Relaxed surfaces of Ni2Si (I4/mmm)

Miller indices refer to the conventional cell with roughly a = 3.6 Å, c = 5.6 Å. A slab's termination, or an adsorbate's site, needn't be the most stable one. Unless it was free, the lattice is the bulk crystal's, which may come from another functional.

A (101) slab (10 Ni and 5 Si atoms), relaxed in r2SCAN:
15
Lattice="3.6485 0 0 -1.8242 3.2899 0 0 0 27.643" pbc="T T F"
Ni 0 0.292 7.216
Si 1.824 1.408 7.737
Ni 0 2.511 8.511
Ni 1.824 1.42 10.032
Si 0 2.548 10.787
Ni 0 0.389 11.545
Ni 0 2.66 13.062
Si 0 0.511 13.821
Ni 1.824 1.651 14.581
Ni 0 0.633 16.098
Si 1.824 1.764 16.856
Ni 0 2.892 17.611
Ni 1.824 1.801 19.132
Si 0 2.903 19.906
Ni 0 0.729 20.427

A (114) slab (20 Ni and 10 Si atoms), relaxed in r2SCAN:
30
Lattice="5.1597 0 0 2.5798 5.8411 0 0 0 26.0724" pbc="T T F"
Si 2.58 4.744 7.729
Ni 1.239 0.691 8.234
Ni 3.919 0.691 8.231
Ni 2.578 2.661 8.5
Si 5.161 2.541 8.691
Ni 3.943 4.378 9.512
Ni 6.376 4.377 9.512
Si 2.581 0.389 9.992
Ni 1.267 2.117 10.63
Ni 3.893 2.118 10.631
Si 2.581 3.88 11.243
Ni 3.882 5.661 11.831
Ni 6.439 5.661 11.83
Si 5.159 1.58 12.43
Ni 3.869 3.353 13.037
Ni 6.45 3.352 13.035
Si 5.16 5.125 13.643
Ni 1.278 1.043 14.242
Ni 3.881 1.044 14.242
Si 2.579 2.825 14.83
Ni 3.893 4.587 15.443
Ni 6.426 4.586 15.442
Si 5.158 0.474 16.08
Ni 1.217 2.326 16.56
Ni 3.943 2.327 16.56
Si 5.159 4.163 17.382
Ni 2.582 4.043 17.572
Ni 1.341 0.172 17.838
Ni 3.821 0.172 17.842
Si 2.58 1.96 18.343

A (310) slab (20 Ni and 10 Si atoms), relaxed in r2SCAN:
30
Lattice="5.4757 0 0 -2.7379 5.7687 0 0 0 25.5174" pbc="T T F"
Si 0.002 0.211 7.707
Ni -1.485 4.21 8.177
Ni 1.482 4.214 8.174
Ni 0.003 2.305 8.466
Si 2.733 2.407 8.563
Ni 1.506 0.635 9.345
Ni 3.969 0.638 9.343
Si 0.001 4.554 9.829
Ni 4.049 2.898 10.449
Ni 1.426 2.898 10.451
Si -0.001 1.184 10.982
Ni -1.369 5.197 11.588
Ni 1.369 5.198 11.588
Si 2.738 3.474 12.206
Ni 1.357 1.73 12.759
Ni 4.119 1.731 12.759
Si 0 5.756 13.312
Ni -1.368 4.033 13.93
Ni 1.369 4.032 13.93
Si 0.001 2.278 14.535
Ni 1.427 0.563 15.068
Ni 4.05 0.563 15.066
Si 2.737 4.676 15.689
Ni 1.506 2.824 16.175
Ni 3.97 2.826 16.172
Si 2.742 1.054 16.954
Ni -0.003 1.156 17.052
Ni -1.253 5.02 17.34
Ni 1.256 5.016 17.343
Si -0.002 3.25 17.811

A (213) slab (40 Ni and 20 Si atoms), relaxed in r2SCAN with the first 22 atoms held:
60
Lattice="7.5237 0 0 1.7692 7.964 0 0 0 26.1445" pbc="T T F"
Si 2.216 1.179 10.943
Si 5.978 1.179 10.943
Ni 4.097 2.433 11.248
Ni 7.859 2.433 11.248
Ni 4.097 4.94 11.856
Ni 7.859 4.94 11.856
Si 2.216 6.193 12.16
Si 5.978 6.193 12.16
Ni 4.097 7.447 12.464
Ni 7.859 7.447 12.464
Ni 2.328 1.99 13.072
Ni 6.089 1.99 13.072
Si 4.209 3.244 13.376
Si 7.97 3.244 13.376
Ni 2.328 4.497 13.68
Ni 6.089 4.497 13.68
Ni 2.328 7.004 14.289
Ni 6.089 7.004 14.289
Si 2.439 0.294 14.593
Si 6.201 0.294 14.593
Ni 0.558 1.547 14.897
Ni 4.32 1.547 14.897
Ni 4.085 0.921 7.205
Si 2.231 2.112 7.387
Si 5.929 2.128 7.4
Ni 4.068 3.339 7.736
Ni 3.956 5.869 8.322
Si 5.871 7.02 8.435
Ni 7.849 1.8 8.543
Ni 7.827 5.945 8.455
Si 2.125 7.215 8.464
Ni 2.279 0.341 8.835
Ni 5.914 0.368 8.834
Ni 2.255 2.916 9.515
Ni 5.897 2.914 9.519
Si 7.836 4.064 9.639
Si 4.063 4.193 9.769
Ni 2.151 5.412 10.023
Ni 5.961 5.381 10.022
Ni 2.122 7.907 10.635
Ni 5.885 7.876 10.639
Ni 4.255 4.033 15.462
Ni 8.021 4.025 15.501
Si 2.358 5.302 15.784
Si 6.134 5.293 15.801
Ni 4.243 6.547 16.036
Ni 8.004 6.565 16.092
Ni 2.475 1.077 16.726
Ni 6.186 1.115 16.735
Si 0.556 2.295 17.063
Si 4.313 2.435 17.142
Ni 2.35 3.557 17.165
Ni 6.263 3.577 17.223
Ni 4.281 4.787 17.762
Ni 2.252 6.045 17.858
Ni 6.266 6.067 17.872
Ni 0.66 0.453 18.284
Ni 4.29 0.49 18.273
Si 4.254 7.096 18.277
Si 8.011 7.374 18.298
